Relaxed structures: CoAl(110) on Sr-ended SrZrO3(101) (orthorhombic perovskite structure)

The metal film is strained to fit the substrate, and the learned potential PET-MAD placed it. DFT then relaxed the substrate's upper half and the film's two nearest planes, with the rest of the film rigid.

The substrate's slab alone (24 O, 8 Sr and 8 Zr atoms), relaxed in r2SCAN+rVV10:
40
Lattice="0 -8.1875 0 8.2028 0 0 0 0 26.0399" pbc="T T F"
O 4.224 -6.146 5.5
O 2.16 -3.95 5.731
O 8.1 -2.052 5.691
O 2.164 -0.163 5.724
Zr 4.196 -8.124 5.964
Zr 4.192 -4.167 5.963
Zr 0.12 -4.082 5.985
Zr 0.126 -0.016 5.985
O 4.343 -2.051 6.148
O 0.217 -6.143 6.199
O 6.255 -8.082 6.282
O 6.255 -4.208 6.287
Sr 2.253 -2.051 7.576
Sr 6.393 -2.047 7.815
O 3.889 -7.863 7.914
O 3.889 -4.418 7.914
O 0.383 -3.769 7.916
O 0.383 -0.325 7.916
Sr 6.082 -6.141 8.014
Sr 2.035 -6.141 8.07
O 7.948 -6.14 9.675
O 3.722 -2.046 9.722
O 6.225 -3.711 9.775
O 6.225 -0.382 9.774
Zr 4.165 -8.186 10.015
Zr 0.083 -4.069 10.03
Zr 4.166 -4.094 10.015
Zr 0.083 -0.024 10.031
O 2.116 -7.762 10.213
O 4.606 -6.14 10.169
O 2.116 -4.516 10.215
O 0.363 -2.046 10.442
Sr 2.435 -2.048 11.838
Sr 6.214 -2.046 11.777
Sr 6.317 -6.14 11.894
O 8.085 -7.814 12.032
Sr 1.788 -6.14 11.983
O 8.084 -4.464 12.033
O 4.311 -3.724 12.006
O 4.31 -0.369 12.006

The strained film alone (24 Al and 24 Co atoms), relaxed in r2SCAN+rVV10:
48
Lattice="0 -8.1875 0 8.2028 0 0 0 0 26.0399" pbc="T T F"
Al 2.019 -4.609 14.173
Al 4.753 -4.609 14.173
Al 7.487 -4.609 14.173
Al 2.019 -0.515 14.173
Al 4.753 -0.515 14.173
Al 7.487 -0.515 14.173
Co 0.652 -6.657 14.331
Co 3.387 -6.657 14.331
Co 6.121 -6.657 14.331
Co 0.652 -2.563 14.331
Co 3.387 -2.563 14.331
Co 6.121 -2.563 14.331
Al 2.018 -6.659 16.246
Al 4.752 -6.659 16.246
Al 7.487 -6.659 16.246
Al 2.018 -2.566 16.246
Al 4.752 -2.566 16.246
Al 7.487 -2.566 16.246
Co 0.652 -4.613 16.278
Co 3.386 -4.613 16.278
Co 6.12 -4.613 16.278
Co 0.652 -0.519 16.278
Co 3.386 -0.519 16.278
Co 6.12 -0.519 16.278
Co 0.652 -6.659 18.247
Co 3.386 -6.659 18.247
Co 6.12 -6.659 18.247
Al 2.019 -4.612 18.247
Al 4.753 -4.612 18.247
Al 7.487 -4.612 18.247
Co 0.652 -2.565 18.247
Co 3.386 -2.565 18.247
Co 6.12 -2.565 18.247
Al 2.019 -0.518 18.247
Al 4.753 -0.518 18.247
Al 7.487 -0.518 18.247
Al 2.019 -6.659 20.24
Al 4.753 -6.659 20.24
Al 7.487 -6.659 20.24
Co 0.652 -4.612 20.24
Co 3.386 -4.612 20.24
Co 6.12 -4.612 20.24
Al 2.019 -2.565 20.24
Al 4.753 -2.565 20.24
Al 7.487 -2.565 20.24
Co 0.652 -0.518 20.24
Co 3.386 -0.518 20.24
Co 6.12 -0.518 20.24
